Orthorhombic HfPt6Al from first principles

This crystal was built from HfPd6Al (P4/mmm; itself a constructed crystal) by rearranging the Al and Hf atoms into a pattern of space group Amm2, then replacing Pd by Pt.

How was it computed?
The geometry is from r2SCAN (our DFT code, 500 eV cutoff) under symmetry constraints. Values from the hybrid HSE06 (our DFT code) and the machine-learned potential MACE-MPA-0 follow a separate relaxation.

Computing times, on virtual CPUs of a shared AMD EPYC server
Method | k-points | One run
r2SCAN (our DFT code) | 6×4×6 | 3.1 min on 6 CPUs
r2SCAN (VASP) | 6×4×6 | not given
OFR2 (VASP) | 6×4×6 | not given
HSE06 (our DFT code) | 6×4×6 | 4.4 min on 16 CPUs
MACE-MPA-0 | n/a | under 1 s on 1 CPU
One run is the wall time to compute the 24-atom cell from scratch, at fixed geometry with those k-points, plus any analysis of its bands, orbitals and charges, which differs between methods.

HSE06 tends to make a metal's bands too wide and its moments too large, so a GGA is often nearer to measurement. The density of states is a broadened average over interpolated bands, and can be 20% or more from the value at the Fermi level itself.

Where are the atoms?
The crystal is orthorhombic, Amm2 (No. 38), with a = 7.889 Å, b = 5.596 Å, c = 16.766 Å. Its sites are Al 2b (1/2, 0, 0.9977), 2b (1/2, 0, 0.6650), 2a (0, 0, 0.0035); Hf 2b (1/2, 0, 0.3356), 2a (0, 0, 0.6663), 2a (0, 0, 0.3318); Pt 2a (0, 0, 0.5003), 2a (0, 0, 0.1647), 2a (0, 0, 0.8344), 2b (1/2, 0, 0.5015), 2b (1/2, 0, 0.1649), 2b (1/2, 0, 0.8345), 8f (0.249, 0.251, 0.4179), 8f (0.252, 0.250, 0.0828), 8f (0.253, 0.251, 0.2492).

What is known of its stability?
At 0 K, MACE-MPA-0 finds no imaginary vibration in a supercell of 48 atoms.

What does the calculation predict?
Property | r2SCAN | HSE06 | MACE-MPA-0
Formation energy (eV/atom) | −0.943 | −1.058 | −0.918
Volume per atom (Å³) | 15.42 | 15.34 | 15.72
Bulk modulus (GPa) | n/a | n/a | 241
Density of states within 0.4 eV of E_F (states/eV per atom) | 0.45 | 0.38 | n/a

It has no band gap in r2SCAN, and the states at the Fermi level are mainly Pt d. It has none in HSE06 either.